Relaxed structures: Pm-3m PbTiO3(110) on F-43m GaAs(110)

1 cell of PbTiO3(110) on 1 of GaAs(110), with [001] along [1-10]; the film is strained by +1.7% and +1.7% in the plane and −1.0% along its normal. The learned potential PET-MAD placed the film on the substrate, for up to three pairs of terminations. DFT then relaxed up to 6 Å on each side of the interface, with the rest of the substrate held and the rest of the film rigid, and the same atoms of each slab alone.

The interface (12 As, 12 Ga, 21 O, 7 Pb and 7 Ti atoms), relaxed in r2SCAN+rVV10:
59
Lattice="3.9949 0 0 0 5.6497 0 0 0 56" pbc="T T F"
As 3.987 1.229 6.511
Ga 1.99 2.421 7.18
Ga 3.994 0.015 8.665
As 1.995 4.246 8.765
As 3.994 1.387 10.73
Ga 1.997 2.811 10.762
Ga 0 0 12.744
As 1.998 4.237 12.744
As 0 1.412 14.741
Ga 1.998 2.825 14.741
Ga 0 0 16.739
As 1.998 4.237 16.739
As 0 1.412 18.736
Ga 1.998 2.825 18.736
Ga 0 0 20.734
As 1.998 4.237 20.734
As 0 1.412 22.731
Ga 1.998 2.825 22.731
Ga 0 0 24.727
As 1.997 4.239 24.727
As 3.993 1.435 26.715
Ga 1.996 2.848 26.739
Ga 0.011 5.61 28.643
As 2 4.179 28.772
O 0.023 0.941 30.29
Pb 1.898 2.564 31.213
O 2.017 5.276 31.781
Ti 3.846 5.48 31.784
O 0.023 3.677 32.621
O 0 1.003 33.134
O 2.028 2.586 34.341
Ti 3.87 2.725 34.264
Pb 1.901 0 34.397
O 0.002 4.107 35.581
O 0.016 1.275 35.74
Pb 1.974 2.678 37.047
O 1.974 5.503 37.047
Ti 3.971 5.503 37.047
O 3.971 1.265 38.422
O 3.971 4.09 38.422
O 1.974 2.678 39.797
Ti 3.971 2.678 39.797
Pb 1.974 5.503 39.797
O 3.971 1.265 41.172
O 3.971 4.09 41.172
Pb 1.974 2.678 42.547
O 1.974 5.503 42.547
Ti 3.971 5.503 42.547
O 3.971 1.265 43.922
O 3.971 4.09 43.922
Pb 2.059 0.136 45.148
O 1.949 2.629 45.224
Ti 0.114 2.823 45.366
O 3.963 1.187 46.562
O 3.976 3.929 46.85
Ti 0.041 5.547 47.795
O 1.979 5.599 47.957
Pb 2.015 1.921 49.084
O 3.984 0.799 49.469

The strained slab of Pm-3m PbTiO3(110) alone (21 O, 7 Pb and 7 Ti atoms), relaxed in r2SCAN+rVV10:
35
Lattice="3.9949 0 0 0 5.6497 0 0 0 33.6" pbc="T T F"
O 3.976 0.898 7.235
Pb 1.928 2.004 7.798
O 1.983 5.511 8.666
Ti 3.906 5.479 8.776
O 3.992 3.791 9.665
O 0.003 1.069 10.066
Ti 3.865 2.765 11.211
O 2.021 2.557 11.328
Pb 1.905 0.059 11.431
O 3.992 4.075 12.597
O 0.008 1.227 12.7
Pb 1.97 2.678 14.036
O 1.97 5.503 14.036
Ti 3.968 5.503 14.036
O 3.968 1.265 15.411
O 3.968 4.09 15.411
O 1.97 2.678 16.786
Ti 3.968 2.678 16.786
Pb 1.97 5.503 16.786
O 3.968 1.265 18.161
O 3.968 4.09 18.161
Pb 1.97 2.678 19.536
O 1.97 5.503 19.536
Ti 3.968 5.503 19.536
O 3.968 1.265 20.91
O 3.968 4.09 20.91
Pb 2.055 0.136 22.136
O 1.945 2.629 22.212
Ti 0.111 2.822 22.355
O 3.96 1.187 23.55
O 3.973 3.929 23.838
Ti 0.037 5.547 24.784
O 1.976 5.599 24.945
Pb 2.011 1.921 26.073
O 3.98 0.798 26.457
